Relaxed structures: R-3m GeSb2Te4(0001) on P21/m V2O5(001)

3 cells of GeSb2Te4(0001) on 2 of V2O5(001), with [1-100] along [010]; the film is strained by −2.2% and −3.8% in the plane and +3.2% along its normal. The learned potential PET-MAD placed the film on the substrate, for up to three pairs of terminations. DFT then relaxed up to 6 Å on each side of the interface, with the rest of the substrate held and the rest of the film rigid, and the same atoms of each slab alone.

The strained slab of R-3m GeSb2Te4(0001) alone (6 Ge, 12 Sb and 24 Te atoms), relaxed in r2SCAN+rVV10:
42
Lattice="-7.0981 0 0 -3.549 -6.2482 0 0 0 38.4" pbc="T T F"
Te -7.962 -4.514 6.576
Te -4.413 -2.431 6.576
Te -0.864 -0.348 6.576
Sb -5.578 -4.511 8.33
Sb -2.029 -2.428 8.33
Sb -5.578 -0.346 8.33
Te -3.204 -4.511 10.403
Te -6.753 -2.428 10.403
Te -3.204 -0.346 10.403
Ge -7.917 -4.516 12.108
Ge -4.368 -2.433 12.108
Ge -0.819 -0.35 12.108
Te -5.548 -4.512 13.845
Te -1.999 -2.429 13.845
Te -5.548 -0.347 13.845
Sb -3.176 -4.516 15.913
Sb -6.725 -2.433 15.913
Sb -3.176 -0.35 15.913
Te -7.898 -4.512 17.668
Te -4.349 -2.429 17.668
Te -0.8 -0.347 17.668
Te -5.569 -4.514 20.733
Te -2.02 -2.431 20.733
Te -5.569 -0.348 20.733
Sb -3.192 -4.513 22.488
Sb -6.741 -2.43 22.488
Sb -3.192 -0.348 22.488
Te -7.923 -4.513 24.558
Te -4.374 -2.43 24.558
Te -0.825 -0.347 24.558
Ge -5.551 -4.516 26.297
Ge -2.002 -2.433 26.297
Ge -5.551 -0.35 26.297
Te -3.167 -4.511 27.999
Te -6.716 -2.428 27.999
Te -3.167 -0.345 27.999
Sb -7.88 -4.514 30.071
Sb -4.332 -2.432 30.071
Sb -0.783 -0.349 30.071
Te -5.503 -4.512 31.824
Te -1.954 -2.429 31.824
Te -5.503 -0.347 31.824
